Relaxed structures from a DFT study of B on Al's site next to Li on Al's site in AlN (P63mc)

They can include metastable forms and reference structures, such as a clean host or a free molecule. Learned potentials proposed many of the starting structures, and made any amorphous part.

A periodic cell (Al148BLiN150, net moment 2 μB), relaxed in r2SCAN:
300
Lattice="15.5355 0 0 -7.7677 13.4541 0 0 0 14.9367" pbc="T T T"
Al 9.327 1.744 0.007
Al 12.414 1.732 0.009
Al -0.005 1.79 0.002
Al 3.107 1.792 0.001
Al 6.211 1.798 0.002
Al 1.554 4.487 0.002
Al 4.662 4.486 0.001
Al 7.772 4.473 -0.001
Al 10.87 4.473 0.005
Al -3.108 7.171 0.001
Al 3.105 7.168 0.003
Al 6.211 7.185 -0.001
Al 9.326 7.164 0.004
Al -1.545 9.87 0.003
Al 1.586 9.9 0.006
Al 4.623 9.863 0.024
Al 7.781 9.868 0.002
Al -3.086 12.559 0.001
Al 0.034 12.582 0.009
B 3.046 12.584 0.04
N 3.088 12.566 1.693
N 0.012 1.804 1.906
N 3.111 1.797 1.903
N 6.212 1.798 1.902
N 9.312 1.793 1.899
N 12.417 1.798 1.904
N -1.557 4.482 1.899
N 1.557 4.49 1.903
N 4.661 4.488 1.902
N 7.766 4.484 1.9
N 10.869 4.485 1.904
N -3.108 7.174 1.902
N 0.001 7.179 1.899
N 3.107 7.176 1.901
N 6.213 7.179 1.899
N 9.323 7.168 1.904
N -4.658 9.864 1.901
N -1.551 9.868 1.901
N 1.558 9.869 1.897
N 4.655 9.864 1.899
N 7.774 9.85 1.906
N -6.198 12.56 1.905
N -3.097 12.559 1.901
N -0.001 12.564 1.898
N 6.214 12.56 2.06
Al 10.868 0.884 2.435
Al 1.561 11.672 2.436
Al 4.606 11.663 2.42
Al 1.558 0.898 2.489
Al 4.661 0.898 2.491
Al 7.761 0.902 2.491
Al 13.984 0.938 2.472
Al 0.003 3.595 2.489
Al 3.108 3.589 2.491
Al 6.213 3.59 2.491
Al 9.319 3.587 2.488
Al 12.422 3.59 2.485
Al -1.554 6.277 2.486
Al 1.552 6.28 2.492
Al 4.662 6.279 2.491
Al 7.767 6.278 2.489
Al 10.875 6.276 2.493
Al -3.105 8.968 2.489
Al 0.001 8.971 2.487
Al 3.101 8.963 2.492
Al 6.219 8.972 2.49
Al 9.328 8.961 2.49
Al 7.803 11.64 2.469
Al -4.65 11.66 2.487
Al -1.55 11.66 2.489
N 10.87 0.882 4.35
N 1.566 11.67 4.349
N 4.641 11.67 4.342
N 1.555 0.899 4.392
N 4.661 0.897 4.392
N 7.764 0.899 4.387
N 13.983 0.906 4.382
N 0 3.592 4.391
N 3.107 3.59 4.392
N 6.213 3.589 4.392
N 9.32 3.587 4.388
N 12.425 3.588 4.387
N -1.553 6.279 4.389
N 1.554 6.282 4.392
N 4.66 6.281 4.392
N 7.766 6.279 4.391
N 10.875 6.278 4.393
N -3.105 8.969 4.391
N 0.002 8.972 4.386
N 3.107 8.969 4.386
N 6.211 8.972 4.388
N 9.324 8.967 4.392
N -4.656 11.66 4.39
N -1.55 11.66 4.388
N 7.771 11.658 4.383
Al 6.21 12.56 4.946
Al 0.003 1.797 4.977
Al 3.108 1.795 4.98
Al 6.213 1.795 4.982
Al 9.322 1.79 4.963
Al 12.42 1.792 4.959
Al -1.556 4.484 4.979
Al 1.553 4.487 4.981
Al 4.66 4.486 4.982
Al 7.767 4.485 4.981
Al 10.873 4.484 4.98
Al -3.106 7.175 4.98
Al -0.001 7.178 4.98
Al 3.106 7.177 4.982
Al 6.213 7.177 4.981
Al 9.321 7.174 4.981
Al -4.659 9.866 4.98
Al -1.553 9.867 4.979
Al 1.555 9.874 4.964
Al 4.658 9.872 4.963
Al 7.769 9.864 4.976
Al -6.21 12.559 4.975
Al -3.104 12.557 4.98
Al 0.005 12.558 4.965
Al 3.101 12.563 4.974
N -0.004 1.793 6.879
N 3.106 1.794 6.881
N 6.215 1.794 6.882
N 9.322 1.792 6.866
N 12.425 1.791 6.864
N -1.556 4.484 6.88
N 1.552 4.486 6.882
N 4.66 4.486 6.882
N 7.767 4.485 6.882
N 10.873 4.483 6.881
N -3.107 7.175 6.881
N -0.001 7.177 6.881
N 3.106 7.18 6.883
N 6.213 7.178 6.881
N 9.32 7.175 6.881
N -4.661 9.866 6.88
N -1.553 9.867 6.881
N 1.553 9.87 6.867
N 4.658 9.874 6.866
N 7.766 9.868 6.878
N -6.217 12.556 6.877
N -3.107 12.557 6.881
N 0.002 12.557 6.867
N 3.107 12.557 6.87
N 6.209 12.556 6.856
Al 1.551 0.896 7.468
Al 4.659 0.897 7.471
Al 7.77 0.896 7.466
Al 10.873 0.901 7.46
Al 13.976 0.893 7.464
Al -0.003 3.587 7.47
Al 3.105 3.588 7.471
Al 6.213 3.588 7.471
Al 9.32 3.584 7.469
Al 12.427 3.583 7.468
Al -1.555 6.277 7.472
Al 1.552 6.28 7.471
Al 4.66 6.28 7.471
Al 7.766 6.279 7.472
Al 10.874 6.277 7.47
Al -3.108 8.969 7.471
Al 0.001 8.972 7.469
Al 3.105 8.976 7.466
Al 6.211 8.973 7.467
Al 9.32 8.97 7.469
Al -4.662 11.66 7.47
Al -1.552 11.662 7.468
Al 1.55 11.66 7.462
Al 4.664 11.663 7.464
Al 7.761 11.664 7.466
N 1.55 0.896 9.368
N 4.659 0.897 9.37
N 7.77 0.895 9.372
N 10.871 0.901 9.354
N 13.974 0.89 9.372
N -0.004 3.585 9.371
N 3.105 3.588 9.37
N 6.213 3.588 9.371
N 9.319 3.582 9.372
N 12.426 3.579 9.371
N -1.554 6.276 9.374
N 1.552 6.279 9.371
N 4.659 6.281 9.372
N 7.765 6.279 9.372
N 10.874 6.276 9.37
N -3.108 8.969 9.371
N 0.003 8.972 9.373
N 3.105 8.977 9.373
N 6.207 8.974 9.37
N 9.319 8.97 9.368
N -4.663 11.66 9.37
N -1.551 11.662 9.371
N 1.548 11.659 9.356
N 4.661 11.663 9.364
N 7.759 11.664 9.37
Al 3.1 12.562 9.929
Al -0.006 1.79 9.961
Al 3.103 1.793 9.96
Al 6.213 1.793 9.958
Al 9.325 1.79 9.968
Al 12.42 1.786 9.971
Al -1.558 4.479 9.965
Al 1.55 4.483 9.96
Al 4.658 4.485 9.96
Al 7.768 4.484 9.961
Al 10.874 4.481 9.961
Al -3.109 7.174 9.961
Al -0.002 7.176 9.962
Al 3.105 7.178 9.957
Al 6.212 7.179 9.962
Al 9.32 7.176 9.96
Al -4.663 9.866 9.962
Al -1.555 9.867 9.96
Al 1.552 9.875 9.967
Al 4.658 9.875 9.964
Al 7.765 9.869 9.961
Al -6.219 12.556 9.963
Al -3.108 12.557 9.961
Al 0.003 12.556 9.965
Al 6.209 12.556 9.981
N 3.091 12.565 11.808
N -0.004 1.788 11.857
N 3.105 1.793 11.86
N 6.214 1.793 11.858
N 9.33 1.781 11.877
N 12.405 1.775 11.875
N -1.562 4.476 11.867
N 1.55 4.484 11.859
N 4.659 4.487 11.86
N 7.769 4.482 11.863
N 10.872 4.479 11.859
N -3.109 7.173 11.861
N -0.002 7.18 11.864
N 3.105 7.18 11.858
N 6.211 7.184 11.865
N 9.321 7.172 11.858
N -4.662 9.865 11.862
N -1.553 9.867 11.86
N 1.555 9.887 11.877
N 4.652 9.888 11.878
N 7.764 9.861 11.854
N 6.194 12.547 11.9
N -6.217 12.556 11.858
N -3.102 12.556 11.861
N 0.012 12.554 11.873
Al 4.659 0.896 12.449
Al 3.104 3.587 12.45
Al 6.213 3.588 12.448
Al 1.551 6.278 12.448
Al 4.659 6.281 12.448
Al 7.767 6.279 12.449
Al 10.873 6.273 12.449
Al -3.108 8.968 12.45
Al 3.103 8.971 12.449
Al -1.547 11.66 12.45
Al 4.609 11.693 12.435
Al 1.549 0.893 12.454
Al 7.764 0.898 12.451
Al 10.867 0.853 12.484
Al 13.975 0.897 12.487
Al -0.003 3.581 12.455
Al 9.324 3.579 12.452
Al 12.419 3.571 12.46
Al -1.556 6.274 12.451
Al 0.002 8.977 12.452
Al 6.211 8.983 12.452
Al 9.318 8.967 12.454
Al -4.662 11.661 12.455
Al 1.583 11.686 12.47
Al 7.768 11.652 12.488
N 4.665 0.898 14.349
N 7.759 0.901 14.347
N 13.975 1.003 14.342
N 3.11 3.59 14.35
N 6.214 3.588 14.347
N 1.554 6.283 14.347
N 4.66 6.282 14.349
N 10.876 6.266 14.35
N 3.1 8.961 14.346
N 7.862 11.593 14.342
N 10.853 0.688 14.42
N 1.559 0.897 14.352
N 0.008 3.598 14.351
N 9.329 3.551 14.353
N 12.397 3.559 14.357
N -1.553 6.274 14.351
N 7.765 6.275 14.35
N 9.331 8.943 14.352
N -3.097 8.968 14.35
N 0.023 8.997 14.352
N 6.19 9.001 14.355
N -4.629 11.66 14.352
N -1.511 11.664 14.351
N 4.226 11.683 14.365
N 1.699 11.758 14.408
Li 6.294 12.599 14.802
Al -1.565 4.464 14.933
Al 0.003 7.183 14.935
Al -4.66 9.864 14.934
Al -6.213 12.548 14.934

A periodic cell (Al148BLiN150, charge -1, net moment 1 μB), relaxed in r2SCAN:
300
Lattice="15.5355 0 0 -7.7677 13.4541 0 0 0 14.9367" pbc="T T T"
Al 9.31 1.715 0.005
Al 12.413 1.741 0.009
Al 0 1.798 0.004
Al 3.11 1.79 0.001
Al -1.561 4.474 0.001
Al 1.55 4.488 0.003
Al 4.659 4.486 0.003
Al 10.875 4.47 0.007
Al -3.112 7.169 0.006
Al 0.001 7.194 0.002
Al 3.106 7.173 0.006
Al 6.209 7.183 0
Al 9.321 7.17 0.002
Al -1.564 9.893 0.001
Al 1.587 9.877 0.035
Al 4.625 9.902 0.009
Al 7.759 9.871 0.004
Al -6.234 12.559 0.002
B 3.161 12.579 0.047
Al 6.176 12.58 0.011
Li -0.143 12.643 0.053
N 3.125 12.561 1.696
N 0.001 1.797 1.903
N 3.103 1.796 1.903
N 6.208 1.798 1.903
N 9.327 1.792 1.903
N 12.435 1.792 1.901
N -1.554 4.484 1.902
N 1.551 4.488 1.904
N 4.658 4.489 1.904
N 7.77 4.482 1.899
N 10.878 4.484 1.906
N -3.11 7.169 1.907
N 0 7.18 1.902
N 3.107 7.176 1.904
N 6.213 7.178 1.901
N 9.32 7.174 1.903
N -4.665 9.864 1.901
N -1.559 9.855 1.907
N 1.561 9.864 1.908
N 4.657 9.867 1.9
N 7.765 9.867 1.902
N -6.224 12.558 1.903
N -3.116 12.557 1.904
N 6.214 12.562 1.901
N 0.009 12.549 2.022
Al 10.872 0.877 2.431
Al 1.557 11.687 2.431
Al 4.643 11.673 2.437
Al 1.555 0.897 2.49
Al 4.665 0.892 2.483
Al 7.767 0.874 2.467
Al 13.984 0.9 2.491
Al -0.001 3.59 2.492
Al 3.107 3.587 2.49
Al 6.214 3.581 2.485
Al 9.322 3.576 2.482
Al 12.427 3.584 2.488
Al -1.554 6.28 2.489
Al 1.551 6.282 2.492
Al 4.661 6.278 2.492
Al 7.767 6.273 2.486
Al 10.874 6.275 2.493
Al -3.107 8.97 2.488
Al -0.005 8.98 2.49
Al 3.107 8.969 2.496
Al 6.212 8.972 2.488
Al 9.321 8.969 2.489
Al -4.659 11.662 2.484
Al -1.535 11.666 2.469
Al 7.764 11.661 2.49
N 1.551 0.897 4.392
N 4.658 0.898 4.39
N 7.766 0.916 4.39
N 10.879 0.879 4.351
N 13.985 0.898 4.388
N -0.001 3.589 4.393
N 3.105 3.59 4.392
N 6.212 3.593 4.39
N 9.325 3.589 4.386
N 12.429 3.586 4.389
N -1.552 6.278 4.392
N 1.554 6.28 4.394
N 4.66 6.28 4.393
N 7.766 6.279 4.389
N 10.873 6.277 4.394
N -3.112 8.964 4.393
N 0.003 8.971 4.392
N 3.111 8.964 4.39
N 6.213 8.971 4.389
N 9.318 8.968 4.391
N -1.569 11.649 4.395
N -4.669 11.659 4.39
N 1.592 11.657 4.364
N 4.653 11.668 4.353
N 7.764 11.659 4.39
Al 0.007 12.556 4.91
Al 0 1.794 4.981
Al 3.109 1.793 4.977
Al 6.217 1.794 4.972
Al 9.323 1.788 4.956
Al 12.423 1.787 4.962
Al -1.555 4.484 4.981
Al 1.553 4.486 4.981
Al 4.662 4.484 4.979
Al 7.769 4.481 4.975
Al 10.873 4.482 4.978
Al -3.108 7.175 4.98
Al 0 7.18 4.98
Al 3.108 7.176 4.983
Al 6.214 7.176 4.98
Al 9.32 7.174 4.98
Al -4.662 9.867 4.977
Al -1.557 9.868 4.975
Al 1.56 9.875 4.966
Al 4.658 9.874 4.965
Al 7.767 9.866 4.979
Al -6.216 12.556 4.978
Al -3.107 12.554 4.972
Al 3.11 12.556 4.977
Al 6.208 12.557 4.965
N 0.005 12.555 6.843
N -0.002 1.794 6.883
N 3.104 1.796 6.878
N 6.213 1.795 6.877
N 9.328 1.793 6.863
N 12.428 1.793 6.866
N -1.555 4.485 6.883
N 1.552 4.486 6.883
N 4.66 4.487 6.881
N 7.769 4.485 6.878
N 10.875 4.483 6.88
N -3.108 7.174 6.882
N 0 7.176 6.882
N 3.107 7.178 6.885
N 6.214 7.177 6.882
N 9.32 7.175 6.882
N -4.663 9.865 6.879
N -1.553 9.863 6.88
N 1.556 9.867 6.871
N 4.661 9.87 6.87
N 7.766 9.867 6.882
N -6.218 12.557 6.88
N -3.111 12.558 6.876
N 3.112 12.559 6.875
N 6.212 12.557 6.869
Al 7.772 0.889 7.449
Al 1.554 0.897 7.469
Al 4.661 0.897 7.463
Al 10.875 0.901 7.459
Al 13.977 0.896 7.467
Al -0.001 3.588 7.472
Al 3.107 3.588 7.469
Al 6.216 3.586 7.467
Al 9.321 3.581 7.466
Al 12.427 3.584 7.469
Al -1.554 6.28 7.472
Al 1.553 6.281 7.472
Al 4.661 6.279 7.472
Al 7.768 6.276 7.472
Al 10.874 6.277 7.47
Al -3.107 8.971 7.468
Al 0.003 8.974 7.467
Al 3.106 8.976 7.469
Al 6.211 8.972 7.47
Al 9.321 8.969 7.471
Al -4.66 11.661 7.467
Al -1.546 11.665 7.451
Al 1.547 11.664 7.452
Al 4.662 11.661 7.464
Al 7.765 11.662 7.469
N 1.552 0.897 9.369
N 4.658 0.899 9.359
N 7.773 0.893 9.358
N 10.878 0.901 9.352
N 13.977 0.896 9.373
N -0.001 3.589 9.372
N 3.106 3.589 9.369
N 6.215 3.589 9.366
N 9.321 3.582 9.368
N 12.429 3.583 9.372
N -1.552 6.28 9.373
N 1.553 6.281 9.373
N 4.66 6.281 9.372
N 7.767 6.277 9.374
N 10.874 6.276 9.371
N -3.108 8.97 9.367
N 0.006 8.973 9.369
N 3.108 8.977 9.376
N 6.21 8.972 9.375
N 9.32 8.969 9.372
N -4.663 11.66 9.366
N -1.548 11.665 9.357
N 1.552 11.664 9.354
N 4.665 11.659 9.359
N 7.763 11.662 9.372
Al 3.108 12.562 9.929
Al -0.002 1.793 9.959
Al 3.11 1.793 9.959
Al 6.217 1.789 9.954
Al 9.325 1.784 9.967
Al 12.42 1.789 9.97
Al -1.556 4.485 9.963
Al 1.554 4.486 9.961
Al 4.663 4.483 9.961
Al 7.77 4.478 9.964
Al 10.872 4.48 9.962
Al -3.108 7.178 9.962
Al 0 7.183 9.964
Al 3.107 7.18 9.96
Al 6.214 7.176 9.964
Al 9.321 7.174 9.963
Al -4.659 9.868 9.963
Al -1.553 9.873 9.957
Al 1.553 9.88 9.965
Al 4.66 9.876 9.97
Al 7.767 9.868 9.962
Al -6.214 12.557 9.961
Al -3.104 12.558 9.955
Al 0.001 12.558 9.971
Al 6.208 12.556 9.968
N 6.21 1.792 11.841
N -1.552 9.862 11.845
N -3.111 12.561 11.844
N 3.117 12.564 11.808
N -0.004 1.794 11.859
N 3.103 1.796 11.858
N 9.343 1.777 11.864
N 12.417 1.782 11.878
N -1.558 4.483 11.865
N 1.552 4.489 11.861
N 4.66 4.487 11.859
N 7.773 4.476 11.866
N 10.874 4.48 11.86
N -3.109 7.174 11.859
N 0.001 7.186 11.866
N 3.106 7.183 11.86
N 6.214 7.181 11.866
N 9.321 7.174 11.862
N -4.661 9.867 11.862
N 1.559 9.893 11.877
N 4.657 9.887 11.879
N 7.765 9.867 11.862
N -6.223 12.557 11.861
N 0.014 12.551 11.877
N 6.199 12.554 11.874
Al 1.589 11.704 12.447
Al 1.554 0.897 12.45
Al 4.666 0.893 12.45
Al 7.765 0.898 12.491
Al 10.873 0.853 12.486
Al 13.981 0.898 12.455
Al -0.001 3.589 12.45
Al 3.108 3.587 12.451
Al 6.215 3.576 12.455
Al 9.327 3.565 12.463
Al 12.422 3.579 12.455
Al -1.555 6.282 12.451
Al 1.552 6.284 12.452
Al 4.66 6.279 12.451
Al 7.768 6.272 12.453
Al 10.875 6.273 12.452
Al -3.101 8.974 12.457
Al -0.001 8.991 12.454
Al 3.104 8.976 12.454
Al 6.209 8.978 12.455
Al 9.322 8.97 12.452
Al -4.656 11.665 12.455
Al -1.556 11.66 12.491
Al 4.624 11.688 12.475
Al 7.759 11.662 12.453
N 1.546 0.9 14.349
N 4.651 0.899 14.346
N 13.987 0.901 14.35
N 7.764 1.003 14.315
N -0.002 3.589 14.349
N 4.657 6.285 14.349
N 3.11 8.963 14.35
N -1.655 11.598 14.317
N 10.893 0.688 14.419
N 3.101 3.592 14.351
N 6.2 3.603 14.35
N 9.351 3.558 14.358
N 12.419 3.552 14.355
N -1.552 6.276 14.352
N 1.551 6.284 14.351
N 7.766 6.274 14.352
N 10.873 6.266 14.352
N -3.116 8.944 14.353
N 0.024 9.005 14.355
N 6.19 8.996 14.355
N 9.311 8.968 14.352
N -4.697 11.662 14.351
N 1.995 11.679 14.364
N 7.724 11.665 14.353
N 4.52 11.756 14.41
Al 6.231 1.782 14.93
Al 7.777 4.458 14.932
Al -4.659 9.868 14.934
Al -3.097 12.543 14.929

A periodic cell (Al148BLiN150, charge -2), relaxed in r2SCAN:
300
Lattice="15.5355 0 0 -7.7677 13.4541 0 0 0 14.9367" pbc="T T T"
Al 12.403 1.729 0.003
Al -0.003 1.796 0.004
Al 3.111 1.79 0.002
Al -1.561 4.474 0.001
Al 1.55 4.49 0.003
Al 4.659 4.488 0.004
Al 10.876 4.467 0.006
Al -3.108 7.171 0.006
Al 0.008 7.206 0
Al 3.107 7.18 0.006
Al 6.209 7.183 0
Al 9.323 7.17 0.002
Al 4.623 9.911 0.001
Al 7.761 9.872 0.003
Al 1.605 9.95 0.003
B 3.089 12.506 0.012
Al -6.23 12.558 0.003
Li 0.038 12.577 0.016
Al 6.172 12.571 0.009
N 3.121 12.55 1.703
N 0 1.798 1.905
N 3.101 1.797 1.905
N 6.202 1.804 1.907
N 9.325 1.792 1.902
N 12.433 1.789 1.9
N -1.555 4.483 1.903
N 1.55 4.487 1.905
N 4.656 4.49 1.907
N 7.77 4.482 1.9
N 10.878 4.484 1.906
N -3.11 7.169 1.907
N 0 7.178 1.902
N 3.108 7.172 1.907
N 6.214 7.176 1.902
N 9.322 7.173 1.904
N -4.664 9.864 1.903
N -1.56 9.856 1.907
N 1.562 9.86 1.902
N 4.661 9.863 1.899
N 7.767 9.866 1.904
N -6.223 12.559 1.905
N -3.121 12.559 1.906
N 6.219 12.563 1.905
N -0.005 12.559 2.056
Al 10.867 0.862 2.417
Al 1.549 11.687 2.402
Al 4.636 11.673 2.425
Al 1.554 0.897 2.49
Al 4.665 0.893 2.483
Al 7.762 0.874 2.464
Al 13.982 0.897 2.488
Al -0.001 3.589 2.491
Al 3.106 3.588 2.49
Al 6.213 3.582 2.485
Al 9.323 3.572 2.478
Al 12.425 3.579 2.484
Al -1.552 6.281 2.487
Al 1.551 6.284 2.49
Al 4.66 6.28 2.492
Al 7.768 6.273 2.485
Al 10.875 6.274 2.491
Al -3.103 8.971 2.486
Al 0.003 8.986 2.478
Al 3.103 8.973 2.483
Al 6.21 8.973 2.485
Al 9.322 8.969 2.488
Al -4.659 11.663 2.484
Al -1.536 11.672 2.466
Al 7.763 11.661 2.489
N 10.878 0.879 4.347
N 4.656 11.666 4.35
N 1.55 0.898 4.394
N 4.656 0.899 4.393
N 7.764 0.926 4.394
N 13.985 0.899 4.388
N -0.001 3.588 4.394
N 3.104 3.59 4.394
N 6.211 3.596 4.391
N 9.325 3.591 4.385
N 12.429 3.585 4.388
N -1.553 6.277 4.392
N 1.553 6.279 4.394
N 4.661 6.28 4.395
N 7.767 6.279 4.39
N 10.874 6.277 4.394
N -3.113 8.962 4.393
N 0.001 8.97 4.387
N 3.112 8.962 4.386
N 6.215 8.97 4.388
N 9.319 8.967 4.392
N -1.579 11.645 4.398
N -4.671 11.658 4.391
N 1.592 11.654 4.359
N 7.765 11.658 4.391
Al 0.007 12.555 4.884
Al -0.002 1.793 4.981
Al 3.108 1.793 4.977
Al 6.217 1.795 4.972
Al 9.324 1.786 4.952
Al 12.42 1.784 4.958
Al -1.556 4.484 4.979
Al 1.553 4.487 4.981
Al 4.661 4.486 4.979
Al 7.77 4.48 4.974
Al 10.874 4.481 4.976
Al -3.108 7.175 4.979
Al 0 7.182 4.977
Al 3.107 7.179 4.98
Al 6.214 7.177 4.979
Al 9.32 7.174 4.979
Al -4.661 9.866 4.976
Al -1.556 9.868 4.972
Al 1.56 9.877 4.956
Al 4.657 9.875 4.959
Al 7.766 9.866 4.978
Al -6.217 12.556 4.978
Al -3.107 12.553 4.973
Al 3.107 12.553 4.965
Al 6.205 12.555 4.961
N 0.004 12.555 6.83
N -0.003 1.794 6.883
N 3.103 1.796 6.879
N 6.212 1.797 6.877
N 9.329 1.794 6.862
N 12.428 1.793 6.864
N -1.555 4.484 6.882
N 1.552 4.486 6.883
N 4.659 4.487 6.881
N 7.769 4.485 6.878
N 10.876 4.483 6.879
N -3.108 7.173 6.881
N 0 7.175 6.88
N 3.107 7.178 6.883
N 6.215 7.177 6.882
N 9.321 7.175 6.882
N -4.663 9.865 6.879
N -1.553 9.861 6.878
N 1.556 9.866 6.864
N 4.661 9.869 6.866
N 7.766 9.866 6.882
N -6.218 12.557 6.881
N -3.112 12.558 6.877
N 3.113 12.559 6.867
N 6.212 12.556 6.867
Al 7.772 0.885 7.444
Al -1.542 11.667 7.447
Al 1.546 11.665 7.444
Al 1.553 0.897 7.47
Al 4.661 0.896 7.464
Al 10.874 0.896 7.458
Al 13.975 0.894 7.466
Al -0.002 3.588 7.472
Al 3.107 3.588 7.471
Al 6.216 3.585 7.468
Al 9.321 3.579 7.466
Al 12.427 3.582 7.468
Al -1.553 6.28 7.472
Al 1.553 6.282 7.472
Al 4.66 6.28 7.472
Al 7.768 6.276 7.472
Al 10.875 6.276 7.471
Al -3.105 8.971 7.468
Al 0.005 8.975 7.466
Al 3.104 8.979 7.467
Al 6.209 8.973 7.47
Al 9.322 8.97 7.472
Al -4.659 11.661 7.469
Al 4.659 11.661 7.463
Al 7.763 11.662 7.469
N 1.552 11.663 9.343
N 1.552 0.897 9.37
N 4.658 0.899 9.359
N 7.772 0.891 9.353
N 10.877 0.898 9.35
N 13.977 0.895 9.371
N -0.001 3.589 9.372
N 3.106 3.589 9.37
N 6.215 3.59 9.366
N 9.321 3.582 9.367
N 12.429 3.582 9.371
N -1.552 6.279 9.373
N 1.553 6.282 9.372
N 4.66 6.281 9.372
N 7.767 6.277 9.374
N 10.875 6.276 9.371
N -3.107 8.97 9.366
N 0.008 8.974 9.366
N 3.107 8.978 9.372
N 6.21 8.972 9.374
N 9.32 8.969 9.373
N -4.663 11.66 9.367
N -1.546 11.665 9.353
N 4.663 11.659 9.356
N 7.763 11.662 9.372
Al 3.102 12.557 9.944
Al -0.003 1.792 9.961
Al 3.111 1.792 9.962
Al 6.22 1.786 9.955
Al 9.324 1.781 9.967
Al 12.417 1.785 9.972
Al -1.557 4.484 9.965
Al 1.554 4.487 9.963
Al 4.663 4.484 9.963
Al 7.77 4.477 9.966
Al 10.872 4.479 9.964
Al -3.107 7.179 9.964
Al 0.001 7.186 9.966
Al 3.106 7.184 9.963
Al 6.214 7.178 9.966
Al 9.322 7.174 9.965
Al -4.657 9.869 9.965
Al -1.549 9.875 9.958
Al 1.553 9.887 9.976
Al 4.656 9.878 9.975
Al 7.766 9.868 9.964
Al -6.214 12.556 9.964
Al -3.099 12.557 9.957
Al 0.009 12.554 9.982
Al 6.204 12.554 9.972
N 6.209 1.793 11.839
N -1.55 9.863 11.844
N -3.109 12.562 11.843
N 3.116 12.561 11.813
N -0.004 1.794 11.859
N 3.103 1.796 11.858
N 9.341 1.779 11.858
N 12.418 1.782 11.875
N -1.558 4.483 11.865
N 1.552 4.489 11.861
N 4.66 4.487 11.859
N 7.773 4.477 11.866
N 10.875 4.48 11.86
N -3.108 7.175 11.86
N 0.001 7.185 11.865
N 3.107 7.183 11.86
N 6.215 7.18 11.866
N 9.322 7.174 11.863
N -4.659 9.867 11.863
N 1.558 9.892 11.875
N 4.658 9.885 11.878
N 7.767 9.867 11.863
N 0.021 12.549 11.876
N -6.22 12.556 11.862
N 6.2 12.553 11.873
Al 10.868 0.847 12.491
Al 1.554 0.897 12.452
Al 4.669 0.892 12.452
Al 7.767 0.889 12.5
Al 13.978 0.894 12.457
Al -0.001 3.588 12.452
Al 3.108 3.588 12.453
Al 6.215 3.573 12.459
Al 9.326 3.56 12.465
Al 12.421 3.575 12.457
Al -1.552 6.284 12.454
Al 1.554 6.287 12.454
Al 4.658 6.28 12.454
Al 7.768 6.271 12.456
Al 10.877 6.273 12.454
Al -3.095 8.977 12.46
Al 0.006 8.996 12.459
Al 3.1 8.983 12.467
Al 6.207 8.98 12.458
Al 9.324 8.971 12.455
Al -4.651 11.666 12.46
Al -1.542 11.665 12.498
Al 1.598 11.704 12.547
Al 4.618 11.687 12.498
Al 7.758 11.663 12.457
N 4.648 0.902 14.347
N 7.756 1.017 14.316
N -1.65 11.602 14.321
N 10.886 0.7 14.408
N 1.546 0.901 14.351
N 13.99 0.901 14.351
N -0.001 3.589 14.35
N 3.1 3.592 14.352
N 6.196 3.606 14.353
N 9.351 3.563 14.358
N 12.421 3.552 14.356
N -1.548 6.277 14.354
N 1.552 6.281 14.352
N 4.658 6.282 14.352
N 7.767 6.274 14.354
N 10.876 6.266 14.353
N -3.112 8.945 14.355
N 0.03 9.006 14.355
N 3.118 8.951 14.355
N 6.198 8.992 14.356
N 9.316 8.968 14.354
N -4.692 11.665 14.354
N 1.892 11.71 14.398
N 7.736 11.665 14.355
N 4.553 11.751 14.415
Al 9.31 1.704 14.935
Al 6.234 1.779 14.932
Al 7.776 4.455 14.931
Al -4.652 9.871 14.934
Al -1.55 9.9 14.935
Al -3.081 12.545 14.931
